Relaxed point defects in LuSc2S6Ag3 (P31m)

Each is one defect in a periodic cell, named by the atoms that it adds and removes. Nearby atoms may have rearranged, and its site needn't be the most stable one. Unless it was free, the lattice is the bulk crystal's, which may come from another functional.

One S vacancy (Ag12Lu4S23Sc8, charge +2), loosely relaxed in r2SCAN:
47
Lattice="-6.6233 0 6.7496 -6.6233 0 -6.7496 0 -11.4719 0" pbc="T T T"
Sc -6.67 -7.644 -6.681
Sc -6.67 -3.822 -6.678
Lu -6.412 -11.468 -6.43
S -7.849 -9.531 -5.401
S -7.741 -5.734 -5.396
S -7.846 -1.933 -5.396
Ag -5.141 -0.007 -3.071
Ag -7.664 -9.716 -2.966
Ag -4.176 -7.352 -3.036
Ag -8.003 -5.731 -2.985
Ag -4.174 -4.124 -3.036
Ag -7.663 -1.747 -2.96
S -8.864 -7.714 -1.561
S -5.619 -5.736 -1.58
S -8.863 -3.749 -1.562
S -8.925 -11.469 -1.502
S -5.421 -9.476 -1.543
S -2.182 -7.789 -1.482
S -2.181 -3.668 -1.486
S -5.422 -1.988 -1.529
Lu -6.587 -11.463 -0.091
Sc -6.694 -7.611 -0.1
Lu -3.327 -5.727 -0.113
Sc -6.695 -3.854 -0.107
Sc -9.907 -9.527 0.004
Lu -10.019 -5.734 -0.028
Sc -9.907 -1.935 0.009
Sc -3.46 -9.346 0.155
Sc -3.457 -2.121 0.164
S -4.283 -11.469 1.261
S -7.737 -9.496 1.276
S -11.096 -7.716 1.343
S -7.712 -5.732 1.288
S -11.095 -3.751 1.344
S -7.733 -1.968 1.276
S -4.559 -7.576 1.38
S -4.565 -3.89 1.378
S -10.78 -11.465 1.475
Ag -6.808 -9.204 3.434
Ag -6.819 -2.285 3.442
Ag -8.074 -5.734 3.725
Ag -4.683 -0.009 3.69
Ag -4.399 -7.379 3.798
Ag -4.379 -4.121 3.786
S -5.702 -5.731 5.264
S -5.544 -9.596 5.402
S -5.544 -1.872 5.404

One S vacancy (Ag12Lu4S23Sc8, charge -2), relaxed in r2SCAN:
47
Lattice="-6.6233 0 6.7496 -6.6233 0 -6.7496 0 -11.4719 0" pbc="T T T"
Lu -6.695 -11.467 -6.444
S -7.666 -5.75 -5.382
S -7.843 -9.355 -5.294
S -7.833 -2.111 -5.294
Ag -6.144 -10.117 -3.597
Ag -6.127 -1.324 -3.599
Ag -8.48 -5.734 -3.107
Ag -4.515 -7.651 -2.973
Ag -4.529 -3.866 -2.957
S -8.786 -7.659 -1.473
S -8.78 -3.805 -1.47
S -8.808 -0.015 -1.538
S -2.247 -7.703 -1.449
S -5.609 -5.748 -1.401
S -2.247 -3.763 -1.441
S -5.516 -9.446 -1.278
S -5.513 -2.032 -1.285
S -2.301 -0.009 -1.282
Sc -9.911 -9.586 -0.207
Sc -9.918 -1.897 -0.163
Sc -0.02 -7.666 0.016
Lu -9.98 -5.735 0.001
Sc -0.04 -3.828 0.023
Lu -6.684 -0.005 0.027
Sc -3.352 -9.559 0.125
Sc -6.658 -7.638 0.123
Lu -3.36 -5.734 0.075
Sc -6.667 -3.843 0.108
Sc -3.356 -1.92 0.132
S -11.064 -7.764 1.333
S -11.078 -3.726 1.347
S -7.868 -9.525 1.396
S -7.75 -5.74 1.447
S -7.86 -1.957 1.41
S -4.494 -7.675 1.49
S -4.5 -3.808 1.487
S -4.44 -0.004 1.455
Ag -10.769 -11.455 1.778
Ag -8.573 -5.721 3.723
Ag -7.952 -9.797 3.809
Ag -7.749 -1.509 3.792
Ag -4.309 -11.463 3.874
Ag -4.426 -7.647 3.942
Ag -4.411 -3.825 3.936
S -5.614 -9.602 5.315
S -5.634 -5.739 5.284
S -5.601 -1.888 5.338

One S vacancy (Ag12Lu4S23Sc8, charge -1, atomic moments summing to 0.6 μB), loosely relaxed in r2SCAN:
47
Lattice="-6.6233 0 6.7496 -6.6233 0 -6.7496 0 -11.4719 0" pbc="T T T"
Sc -6.651 -7.652 -6.718
Lu -6.73 -0.002 -6.552
S -7.674 -5.744 -5.37
S -7.831 -9.413 -5.308
S -7.828 -2.062 -5.307
Ag -6.09 -10.085 -3.651
Ag -6.079 -1.368 -3.654
Ag -8.478 -5.734 -3.097
Ag -4.513 -7.616 -2.941
Ag -4.511 -3.879 -2.934
S -8.792 -7.66 -1.471
S -8.788 -3.808 -1.467
S -8.854 -0.011 -1.473
S -2.241 -7.708 -1.439
S -5.626 -5.741 -1.407
S -2.239 -3.759 -1.438
S -5.538 -9.487 -1.308
S -5.541 -1.996 -1.31
S -2.331 -0.008 -1.321
Sc -9.912 -9.527 -0.193
Sc -9.914 -1.953 -0.162
Lu -9.985 -5.734 0.021
Sc -0.041 -3.836 0.035
Sc -3.374 -9.561 0.115
Sc -6.663 -7.638 0.104
Lu -3.363 -5.734 0.067
Sc -6.671 -3.843 0.106
Sc -3.378 -1.921 0.115
Lu -6.707 -0.005 0.071
S -7.888 -9.514 1.412
S -11.079 -7.76 1.358
S -7.74 -5.743 1.442
S -11.089 -3.724 1.365
S -7.881 -1.966 1.426
S -4.501 -7.688 1.472
S -4.503 -3.794 1.473
S -4.437 -0.005 1.451
Ag -10.673 -11.46 1.864
Ag -8.537 -5.722 3.73
Ag -7.933 -9.777 3.826
Ag -7.736 -1.541 3.813
Ag -4.3 -11.459 3.86
Ag -4.432 -7.631 3.921
Ag -4.417 -3.841 3.921
S -5.595 -9.591 5.325
S -5.633 -5.74 5.294
S -5.583 -1.896 5.34

One Ag vacancy (Ag11Lu4S24Sc8, charge -1), loosely relaxed in r2SCAN:
47
Lattice="-6.6233 0 6.7496 -6.6233 0 -6.7496 0 -11.4719 0" pbc="T T T"
Sc -6.627 -7.676 -6.732
Sc -6.606 -3.831 -6.692
S -7.766 -9.515 -5.358
S -7.654 -5.757 -5.376
S -7.768 -1.971 -5.385
Ag -5.893 -10.091 -3.775
Ag -7.388 -1.358 -3.067
Ag -8.121 -5.758 -2.985
Ag -4.392 -7.589 -2.945
Ag -4.357 -3.887 -2.914
S -8.796 -7.733 -1.468
S -2.175 -7.733 -1.491
S -5.595 -5.76 -1.493
S -8.806 -3.751 -1.464
S -2.156 -3.773 -1.466
S -5.497 -1.983 -1.469
S -8.892 -0.028 -1.478
S -2.318 -0.019 -1.492
S -5.49 -9.554 -1.421
Sc -9.93 -9.608 -0.029
Sc -3.304 -9.603 0.009
Sc -6.635 -7.677 0.002
Lu -3.309 -5.758 -0.007
Lu -9.916 -5.743 -0.007
Sc -6.622 -3.831 0.004
Sc -9.967 -1.883 0.03
Sc -3.328 -1.903 -0.011
Lu -6.639 -0.045 0.002
S -10.992 -11.467 1.394
S -7.768 -9.53 1.354
S -11.062 -7.725 1.359
S -4.447 -7.734 1.353
S -7.641 -5.753 1.376
S -11.061 -3.785 1.391
S -4.438 -3.778 1.351
S -7.779 -2.004 1.375
S -4.362 -0.021 1.372
Ag -7.58 -9.927 3.74
Ag -8.362 -5.736 3.691
Ag -4.238 -4.181 3.742
Ag -7.538 -1.585 3.749
Ag -4.274 -7.413 3.768
Ag -4.511 -0.031 3.817
S -5.49 -9.491 5.215
S -5.604 -5.744 5.301
S -5.489 -2.014 5.255
Lu -6.642 -0.005 6.708

One Lu vacancy (Ag12Lu3S24Sc8, charge -3), loosely relaxed in r2SCAN:
47
Lattice="-6.6233 0 6.7496 -6.6233 0 -6.7496 0 -11.4719 0" pbc="T T T"
Sc -6.623 -7.761 -6.742
Sc -6.623 -3.71 -6.747
S -7.778 -9.488 -5.431
S -7.618 -5.734 -5.446
S -7.781 -1.984 -5.431
Ag -7.349 -10.005 -3.131
Ag -8.39 -5.741 -3.139
Ag -7.39 -1.576 -3.102
Ag -4.506 0 -3.078
Ag -4.313 -7.365 -2.994
Ag -4.305 -4.111 -3.002
S -2.431 -0.002 -1.553
S -5.518 -9.486 -1.453
S -8.745 -7.694 -1.471
S -2.182 -7.741 -1.522
S -5.6 -5.733 -1.466
S -8.745 -3.78 -1.47
S -2.182 -3.733 -1.526
S -8.876 -0.001 -1.533
S -5.516 -1.989 -1.448
Sc -10.002 -9.634 -0.004
Sc -3.232 -9.617 0.034
Sc -6.633 -7.658 0.039
Lu -9.943 -5.739 -0.044
Lu -3.286 -5.742 -0.029
Sc -6.627 -3.811 0.046
Sc -3.235 -1.858 0.034
Sc -10.003 -1.835 -0.006
Lu -6.64 -0.003 0.014
S -11.031 -11.471 1.251
S -4.429 -7.69 1.322
S -11.052 -3.752 1.349
S -4.421 -3.79 1.324
S -7.762 -9.498 1.388
S -11.056 -7.719 1.357
S -7.683 -5.734 1.385
S -7.77 -1.976 1.39
S -4.361 0.001 1.403
Ag -4.331 -7.419 3.742
Ag -7.522 -9.918 3.84
Ag -8.022 -5.739 3.794
Ag -4.343 -4.041 3.75
Ag -7.521 -1.552 3.837
Ag -4.829 -11.461 3.853
S -5.383 -9.347 5.144
S -5.388 -2.111 5.149
S -5.618 -5.74 5.3

One Lu vacancy (Ag12Lu3S24Sc8, charge -2, atomic moments summing to 0.7 μB), loosely relaxed in r2SCAN:
47
Lattice="-6.6233 0 6.7496 -6.6233 0 -6.7496 0 -11.4719 0" pbc="T T T"
Sc -6.629 -7.753 -6.721
Sc -6.641 -3.729 -6.711
S -7.768 -1.951 -5.452
S -7.775 -9.514 -5.446
S -7.63 -5.74 -5.438
Ag -7.351 -9.988 -3.13
Ag -8.384 -5.737 -3.128
Ag -7.378 -1.563 -3.117
Ag -4.534 -0.007 -3.101
Ag -4.306 -7.364 -2.992
Ag -4.291 -4.123 -3.007
S -2.468 -0.01 -1.624
S -5.508 -9.5 -1.458
S -8.744 -7.687 -1.483
S -2.178 -7.739 -1.513
S -5.6 -5.728 -1.463
S -8.747 -3.774 -1.483
S -2.178 -3.74 -1.512
S -5.51 -1.974 -1.455
S -8.875 0.001 -1.527
Sc -9.975 -9.592 -0.023
Sc -3.24 -9.605 0.037
Sc -6.63 -7.651 0.037
Lu -9.939 -5.739 -0.031
Lu -3.3 -5.745 -0.024
Sc -6.633 -3.815 0.046
Sc -9.973 -1.862 -0.01
Sc -3.254 -1.883 0.048
Lu -6.634 -0.003 0.02
S -11.001 -11.464 1.249
S -4.432 -7.705 1.345
S -4.434 -3.786 1.344
S -11.056 -3.749 1.346
S -7.765 -9.5 1.386
S -11.057 -7.716 1.355
S -7.677 -5.732 1.383
S -7.773 -1.964 1.403
S -4.35 -0.004 1.394
Ag -4.794 -11.457 3.834
Ag -7.529 -9.9 3.837
Ag -4.379 -7.449 3.77
Ag -8.035 -5.739 3.79
Ag -4.353 -4.027 3.769
Ag -7.493 -1.549 3.857
S -5.389 -2.109 5.142
S -5.402 -9.385 5.168
S -5.6 -5.737 5.268

One Sc vacancy (Ag12Lu4S24Sc7, charge -3), loosely relaxed in r2SCAN:
47
Lattice="-6.6233 0 6.7496 -6.6233 0 -6.7496 0 -11.4719 0" pbc="T T T"
Sc -6.669 -3.91 -6.691
S -7.822 -9.543 -5.36
S -7.768 -1.933 -5.446
S -7.72 -5.64 -5.347
Ag -3.463 -7.67 -3.417
Ag -8.543 -5.7 -3.089
Ag -4.055 -4.73 -3.145
Ag -4.743 -11.443 -2.998
Ag -7.497 -9.959 -3.018
Ag -7.603 -1.691 -3.032
S -2.275 -11.417 -1.553
S -5.491 -9.476 -1.466
S -8.79 -7.688 -1.504
S -2.197 -3.763 -1.53
S -8.785 -3.713 -1.465
S -5.49 -1.962 -1.51
S -8.898 -0.02 -1.458
S -2.225 -7.666 -1.406
S -5.608 -5.71 -1.429
Sc -3.295 -1.871 -0.066
Lu -6.622 -11.449 -0.036
Lu -0.023 -11.355 -0.006
Sc -10.008 -9.473 -0.014
Sc -6.608 -7.622 -0.022
Lu -10.007 -5.758 -0.014
Lu -3.288 -5.721 0.049
Sc -6.616 -3.827 -0.013
Sc -9.936 -1.9 0.038
Sc -3.249 -9.534 0.071
S -7.755 -9.488 1.334
S -11.162 -7.691 1.251
S -7.676 -5.72 1.346
S -4.444 -3.681 1.324
S -4.356 -0.03 1.323
S -10.968 -11.436 1.354
S -4.465 -7.682 1.395
S -11.063 -3.759 1.389
S -7.746 -1.947 1.376
Ag -4.433 -3.886 3.729
Ag -4.793 -0.087 3.692
Ag -7.619 -9.368 3.79
Ag -7.706 -5.832 3.806
Ag -7.608 -1.758 3.809
Ag -4.538 -7.554 3.853
S -5.42 -9.624 5.146
S -5.525 -5.601 5.191
S -5.496 -1.964 5.337

One interstitial S atom (Ag12Lu4S25Sc8, charge -2), loosely relaxed in r2SCAN:
49
Lattice="-6.6233 0 6.7496 -6.6233 0 -6.7496 0 -11.4719 0" pbc="T T T"
Lu -6.566 -11.469 -6.067
S -7.85 -9.266 -5.417
S -7.604 -5.735 -5.387
S -7.855 -2.199 -5.413
S -6.498 -11.468 -3.343
Ag -8.371 -5.744 -3.093
Ag -4.566 -4.204 -3.051
Ag -7.909 -9.372 -2.954
Ag -4.529 -7.281 -3.044
Ag -7.907 -2.095 -2.951
Ag -4.032 -11.443 -2.802
S -9.2 0.001 -1.571
S -2.167 -7.681 -1.51
S -2.164 -3.788 -1.513
S -5.35 -9.178 -1.419
S -8.751 -7.639 -1.402
S -8.763 -3.831 -1.414
S -5.352 -2.288 -1.419
S -5.6 -5.737 -1.297
S -2.073 0.001 -1.322
Lu -6.588 -11.466 -0.674
Sc -9.889 -9.598 -0.001
Sc -3.32 -9.532 -0.001
Lu -3.268 -5.734 0.04
Sc -9.882 -1.869 0.004
Sc -3.32 -1.939 -0.007
Lu -9.956 -5.732 0.064
Sc -6.53 -7.67 0.209
Sc -6.529 -3.803 0.203
S -7.655 -9.665 1.222
S -7.653 -1.807 1.223
S -4.478 -0.001 1.161
S -11.072 -7.732 1.342
S -11.075 -3.729 1.344
S -10.648 -11.468 1.435
S -7.677 -5.735 1.445
S -4.357 -7.661 1.513
S -4.359 -3.805 1.511
Ag -7.344 -9.992 3.61
Ag -7.295 -1.543 3.607
Ag -4.654 -0.005 3.577
Ag -8.523 -5.735 3.691
Ag -4.442 -3.697 3.948
Ag -4.42 -7.739 3.953
S -5.539 -5.729 5.216
S -5.563 -9.621 5.425
S -5.566 -1.835 5.448
Sc -6.619 -7.618 6.676
Sc -6.629 -3.852 6.681

One interstitial S atom (Ag12Lu4S25Sc8, charge -1, atomic moments summing to 0.8 μB), relaxed in r2SCAN:
49
Lattice="-6.6233 0 6.7496 -6.6233 0 -6.7496 0 -11.4719 0" pbc="T T T"
Lu -6.59 0.001 -6.165
S -7.837 -9.268 -5.419
S -7.608 -5.738 -5.391
S -7.843 -2.196 -5.402
S -6.61 -11.458 -3.369
Ag -8.477 -5.747 -3.12
Ag -8.214 -9.497 -2.993
Ag -4.366 -7.307 -3.004
Ag -4.371 -4.156 -2.994
Ag -8.142 -1.964 -2.973
Ag -4.159 -11.421 -2.8
S -5.327 -9.279 -1.463
S -2.133 -7.698 -1.527
S -2.131 -3.77 -1.518
S -5.34 -2.197 -1.453
S -9.182 -0.016 -1.478
S -8.734 -7.652 -1.409
S -5.585 -5.74 -1.363
S -8.743 -3.822 -1.421
S -2.097 -0.012 -1.353
Lu -6.594 -11.47 -0.541
Sc -3.303 -9.54 0.001
Lu -3.259 -5.735 -0.001
Sc -3.316 -1.945 0.008
Sc -9.886 -9.53 0.061
Sc -6.509 -7.659 0.138
Lu -9.931 -5.737 0.054
Sc -6.509 -3.815 0.138
Sc -9.886 -1.948 0.07
S -7.641 -9.631 1.243
S -7.644 -1.846 1.248
S -4.447 -0.003 1.203
S -11.066 -7.705 1.366
S -7.639 -5.738 1.401
S -11.069 -3.774 1.373
S -10.696 -11.469 1.481
S -4.355 -7.669 1.466
S -4.358 -3.812 1.474
Ag -4.681 -11.43 3.613
Ag -7.382 -9.954 3.646
Ag -7.313 -1.538 3.635
Ag -8.342 -5.729 3.699
Ag -4.411 -7.753 3.909
Ag -4.442 -3.693 3.911
S -5.515 -5.733 5.217
S -5.526 -9.615 5.437
S -5.531 -1.85 5.456
Sc -6.605 -7.604 6.687
Sc -6.607 -3.868 6.695

One interstitial Ag atom (Ag13Lu4S24Sc8, charge +1), relaxed in r2SCAN:
49
Lattice="-6.6233 0 6.7496 -6.6233 0 -6.7496 0 -11.4719 0" pbc="T T T"
Sc -6.609 -7.654 -6.706
Sc -6.608 -3.809 -6.7
Lu -6.645 -0.005 -6.705
S -7.756 -9.491 -5.37
S -7.653 -5.731 -5.405
S -7.764 -1.982 -5.364
Ag -5.071 -0.008 -3.082
Ag -4.271 -7.403 -3.002
Ag -8.147 -5.732 -3.04
Ag -4.242 -4.104 -3.01
Ag -7.687 -9.727 -2.948
Ag -7.681 -1.734 -2.945
S -8.91 -11.471 -1.475
S -5.449 -9.476 -1.538
S -8.801 -7.702 -1.523
S -2.165 -7.708 -1.481
S -5.596 -5.736 -1.539
S -8.805 -3.762 -1.525
S -2.16 -3.757 -1.485
S -5.449 -1.996 -1.532
S -2.239 -11.467 -1.424
Lu -6.58 -11.469 -0.108
Sc -6.592 -7.619 -0.06
Sc -6.594 -3.852 -0.062
Sc -3.303 -9.575 0.027
Sc -9.909 -9.534 -0.033
Lu -9.935 -5.734 -0.021
Lu -3.303 -5.734 -0.022
Sc -9.916 -1.926 -0.032
Sc -3.3 -1.888 0.02
S -10.945 -11.465 1.349
S -7.715 -9.505 1.309
S -11.034 -7.712 1.345
S -4.449 -7.698 1.324
S -7.64 -5.734 1.311
S -11.03 -3.756 1.346
S -4.444 -3.764 1.319
S -7.719 -1.964 1.307
S -4.35 -11.469 1.362
Ag -8.773 -0.003 2.863
Ag -7.253 -9.018 3.633
Ag -7.232 -2.439 3.627
Ag -4.334 -7.365 3.728
Ag -8.098 -5.745 3.702
Ag -4.309 -4.165 3.708
Ag -5.141 -0.009 3.653
S -5.461 -9.523 5.299
S -5.614 -5.732 5.269
S -5.461 -1.949 5.306

One interstitial Lu atom (Ag12Lu5S24Sc8, charge +3), relaxed in r2SCAN:
49
Lattice="-6.6233 0 6.7496 -6.6233 0 -6.7496 0 -11.4719 0" pbc="T T T"
Sc -6.625 -3.832 -6.692
S -7.719 -9.496 -5.365
S -7.665 -5.771 -5.411
S -7.738 -1.91 -5.429
Ag -4.225 -6.356 -3.33
Ag -5.768 -0.285 -3.297
Ag -8.095 -1.994 -3.052
Ag -8.205 -5.681 -3.049
Ag -7.69 -9.559 -2.932
Ag -4.261 -3.549 -2.938
S -2.252 -11.356 -1.606
S -5.388 -9.544 -1.583
S -2.252 -7.778 -1.6
S -8.76 -7.687 -1.462
S -2.155 -3.783 -1.477
S -5.634 -5.706 -1.431
S -8.809 -3.784 -1.384
S -5.533 -1.948 -1.432
S -8.843 -0.023 -1.449
Sc -9.919 -9.567 -0.19
Lu -13.215 -11.422 -0.022
Sc -0.051 -7.653 -0.024
Sc -6.583 -7.588 0.026
Lu -3.346 -5.725 0.012
Sc -3.306 -1.91 -0.035
Lu -6.592 0 0.045
Sc -3.283 -9.535 0.137
Lu -9.915 -5.757 0.077
Sc -6.609 -3.814 0.108
Sc -9.903 -1.95 0.117
S -4.31 -11.466 1.371
S -4.453 -7.71 1.386
S -7.631 -5.755 1.421
S -11.077 -3.794 1.427
S -4.396 -3.723 1.376
S -7.735 -1.931 1.439
S -10.912 -11.381 1.482
S -7.832 -9.485 1.46
S -11.047 -7.827 1.464
Lu -9.929 -9.551 3.337
Ag -6.815 -10.609 3.438
Ag -4.256 -0.351 3.747
Ag -4.306 -7.382 3.781
Ag -7.829 -5.783 3.842
Ag -4.31 -4.073 3.778
Ag -7.617 -1.915 3.863
S -5.463 -9.476 5.237
S -5.563 -5.747 5.328
S -5.439 -1.968 5.343

One interstitial Sc atom (Ag12Lu4S24Sc9, charge +3), loosely relaxed in r2SCAN:
49
Lattice="-6.6233 0 6.7496 -6.6233 0 -6.7496 0 -11.4719 0" pbc="T T T"
Sc -6.622 -7.652 -6.687
Sc -6.618 -3.827 -6.684
S -7.749 -9.543 -5.412
S -7.637 -5.74 -5.371
S -7.748 -1.938 -5.411
Ag -5.401 -11.45 -3.14
Ag -7.807 -9.681 -2.99
Ag -4.193 -7.249 -3.025
Ag -8.19 -5.737 -3.031
Ag -4.316 -4.04 -2.971
Ag -7.795 -1.775 -2.993
S -2.278 -0.008 -1.576
S -5.491 -9.474 -1.517
S -8.782 -7.698 -1.483
S -5.605 -5.745 -1.488
S -8.778 -3.779 -1.488
S -2.19 -3.777 -1.46
S -5.493 -1.99 -1.523
S -2.193 -7.709 -1.449
S -8.858 -0.006 -1.405
Sc -9.994 -9.471 -0.132
Sc -6.579 -3.876 -0.056
Sc -9.995 -2.015 -0.127
Lu -6.495 -0.003 -0.099
Sc -3.319 -9.555 0.027
Sc -6.579 -7.606 -0.038
Lu -9.962 -5.741 0.039
Lu -3.301 -5.738 0.049
Sc -3.312 -1.931 0.02
S -4.317 -0.008 1.347
S -7.795 -9.61 1.426
S -11.053 -7.75 1.369
S -4.474 -7.729 1.367
S -7.638 -5.736 1.352
S -11.048 -3.74 1.375
S -4.478 -3.747 1.36
S -7.798 -1.868 1.433
S -10.929 -0.007 1.399
Sc -8.814 -0.005 2.689
Ag -7.139 -8.542 3.533
Ag -7.11 -2.947 3.529
Ag -4.361 -7.46 3.78
Ag -7.988 -5.738 3.753
Ag -4.339 -4.051 3.766
Ag -4.275 0 3.765
S -5.494 -9.545 5.231
S -5.492 -1.935 5.236
S -5.593 -5.739 5.275
Lu -6.662 -0.003 6.676

One interstitial Sc atom (Ag12Lu4S24Sc9, charge +2, atomic moments summing to 0.7 μB), loosely relaxed in r2SCAN:
49
Lattice="-6.6233 0 6.7496 -6.6233 0 -6.7496 0 -11.4719 0" pbc="T T T"
Sc -6.617 -7.665 -6.695
Sc -6.623 -3.826 -6.686
S -7.746 -9.534 -5.4
S -7.645 -5.74 -5.384
S -7.743 -1.939 -5.411
Ag -5.357 -11.452 -3.132
Ag -8.331 -5.782 -3.077
Ag -7.756 -9.686 -2.979
Ag -4.216 -7.166 -3.026
Ag -4.346 -4.065 -2.972
Ag -7.744 -1.761 -2.992
S -5.473 -9.482 -1.524
S -8.799 -7.705 -1.489
S -2.197 -7.71 -1.468
S -5.631 -5.743 -1.46
S -8.774 -3.79 -1.5
S -2.193 -3.773 -1.468
S -5.476 -1.992 -1.522
S -2.267 -0.003 -1.546
S -8.864 -0.015 -1.427
Sc -9.98 -2.017 -0.121
Lu -6.505 -0.004 -0.103
Sc -3.303 -9.559 0.02
Sc -9.945 -9.527 -0.016
Sc -6.632 -7.668 -0.017
Lu -9.953 -5.763 0.027
Lu -3.325 -5.748 0.034
Sc -6.591 -3.861 -0.047
Sc -3.291 -1.912 0.011
S -7.733 -9.594 1.415
S -11.066 -7.737 1.391
S -4.463 -7.735 1.354
S -7.637 -5.733 1.356
S -11.049 -3.756 1.37
S -4.471 -3.74 1.353
S -7.796 -1.871 1.42
S -10.951 -0.054 1.384
S -4.317 -0.009 1.352
Sc -8.818 -11.452 2.704
Ag -7.085 -8.525 3.531
Ag -7.098 -2.96 3.516
Ag -8.046 -5.741 3.744
Ag -4.368 -11.416 3.781
Ag -4.33 -7.409 3.756
Ag -4.332 -4.074 3.756
S -5.474 -9.509 5.244
S -5.489 -1.944 5.231
S -5.603 -5.731 5.277
Lu -6.627 -11.449 6.674

S in place of one Ag atom (Ag11Lu4S25Sc8, charge +3), loosely relaxed in r2SCAN:
48
Lattice="-6.6233 0 6.7496 -6.6233 0 -6.7496 0 -11.4719 0" pbc="T T T"
S -7.606 -9.456 -5.359
S -7.622 -5.734 -5.441
S -7.731 -1.94 -5.377
S -4.701 -0.067 -3.388
Ag -8.019 -5.591 -3.064
Ag -7.973 -9.766 -2.97
Ag -4.278 -7.521 -3.005
Ag -4.264 -4.326 -3.031
Ag -7.237 -1.954 -3.02
S -5.429 -9.923 -2.506
S -2.223 -7.746 -1.507
S -8.644 -7.607 -1.537
S -5.622 -5.805 -1.454
S -8.738 -3.684 -1.496
S -2.23 -3.714 -1.481
S -8.917 -11.471 -1.431
S -2.292 -11.414 -1.406
S -5.51 -2.035 -1.308
Sc -9.814 -9.366 -0.148
Sc -13.188 -7.599 -0.05
Lu -9.969 -5.655 -0.042
Lu -3.316 -5.734 0.008
Sc -0.026 -3.807 -0.019
Sc -9.914 -1.968 0.005
Sc -6.601 -3.815 0.121
Sc -3.315 -1.905 0.1
Lu -6.688 -0.104 0.082
Sc -3.102 -9.524 0.165
Sc -6.704 -7.402 0.276
S -4.358 -11.385 1.317
S -7.714 -9.467 1.313
S -11.028 -7.655 1.296
S -10.985 -11.268 1.374
S -4.454 -7.737 1.354
S -4.424 -3.775 1.42
S -11.089 -3.715 1.365
S -7.781 -5.616 1.497
S -7.826 -1.96 1.451
Ag -5.098 -0.019 3.614
Ag -7.682 -9.77 3.755
Ag -4.295 -7.564 3.809
Ag -4.167 -4.079 3.797
Ag -7.914 -5.721 3.926
Ag -7.692 -1.724 3.885
S -5.443 -9.503 5.231
S -5.571 -5.704 5.191
S -5.456 -1.918 5.273
Lu -6.676 -11.463 6.653

S in place of one Ag atom (Ag11Lu4S25Sc8, charge +1), loosely relaxed in r2SCAN:
48
Lattice="-6.6233 0 6.7496 -6.6233 0 -6.7496 0 -11.4719 0" pbc="T T T"
S -7.694 -9.503 -5.404
S -7.6 -5.755 -5.409
S -7.708 -1.988 -5.38
S -4.9 -0.141 -3.38
Ag -8.325 -5.625 -3.108
Ag -7.942 -9.609 -2.962
Ag -4.349 -7.493 -2.969
Ag -7.499 -1.387 -3.035
Ag -4.422 -4.019 -2.92
S -5.262 -9.95 -2.13
S -2.13 -7.754 -1.522
S -8.667 -7.614 -1.489
S -2.16 -3.752 -1.467
S -2.196 -0.034 -1.451
S -5.587 -5.824 -1.434
S -8.734 -3.739 -1.436
S -5.475 -2.104 -1.369
S -8.93 -0.003 -1.443
Sc -9.808 -9.416 -0.079
Lu -6.598 -0.087 -0.055
Sc -3.175 -9.625 -0.048
Sc -13.185 -7.639 -0.012
Lu -3.273 -5.781 -0.002
Lu -9.965 -5.666 -0.003
Sc -13.23 -3.822 0.007
Sc -9.869 -1.963 0.014
Sc -6.565 -3.823 0.104
Sc -3.284 -1.933 0.063
Sc -6.657 -7.455 0.218
S -4.331 -11.438 1.311
S -7.635 -9.513 1.278
S -4.407 -7.802 1.293
S -11.007 -7.685 1.332
S -10.944 -11.265 1.379
S -4.372 -3.822 1.409
S -11.056 -3.718 1.396
S -7.734 -1.95 1.401
S -7.705 -5.67 1.468
Ag -5.012 0 3.634
Ag -7.652 -9.77 3.737
Ag -4.329 -7.52 3.753
Ag -8.309 -5.717 3.799
Ag -4.28 -3.943 3.84
Ag -7.601 -1.754 3.823
S -5.408 -9.507 5.242
S -5.564 -5.733 5.233
S -5.408 -1.945 5.293
Lu -6.634 -0.01 6.716

S in place of one Ag atom (Ag11Lu4S25Sc8, charge +2, atomic moments summing to 0.7 μB), loosely relaxed in r2SCAN:
48
Lattice="-6.6233 0 6.7496 -6.6233 0 -6.7496 0 -11.4719 0" pbc="T T T"
S -7.642 -9.482 -5.373
S -7.631 -5.731 -5.443
S -7.731 -1.938 -5.367
S -4.723 -0.116 -3.392
Ag -8.105 -5.599 -3.083
Ag -4.317 -7.506 -2.99
Ag -4.241 -4.325 -3.036
Ag -7.386 -1.891 -2.97
Ag -7.931 -9.649 -2.933
S -5.384 -9.98 -2.35
S -8.946 -11.47 -1.465
S -2.204 -7.749 -1.509
S -8.658 -7.594 -1.506
S -8.753 -3.725 -1.456
S -2.219 -3.717 -1.483
S -2.259 -11.436 -1.416
S -5.62 -5.807 -1.442
S -5.487 -2.073 -1.347
Sc -9.806 -9.388 -0.128
Sc -13.2 -7.612 -0.037
Lu -3.312 -5.738 -0.006
Lu -9.986 -5.646 0
Sc -0.033 -3.793 -0.009
Sc -9.901 -1.952 -0.024
Lu -6.655 -0.087 -0.034
Sc -3.125 -9.554 0.109
Sc -6.59 -3.794 0.129
Sc -3.31 -1.901 0.091
Sc -6.685 -7.408 0.266
S -4.372 -11.393 1.308
S -7.672 -9.486 1.283
S -11.026 -7.666 1.302
S -4.432 -7.744 1.334
S -10.976 -11.272 1.372
S -4.407 -3.783 1.417
S -11.093 -3.684 1.371
S -7.799 -1.927 1.418
S -7.769 -5.626 1.493
Ag -5.056 -0.01 3.624
Ag -7.665 -9.766 3.735
Ag -4.286 -7.551 3.795
Ag -4.208 -4.043 3.81
Ag -7.681 -1.715 3.85
Ag -7.921 -5.714 3.928
S -5.433 -9.503 5.244
S -5.568 -5.713 5.212
S -5.451 -1.935 5.27
Lu -6.669 -0.009 6.674
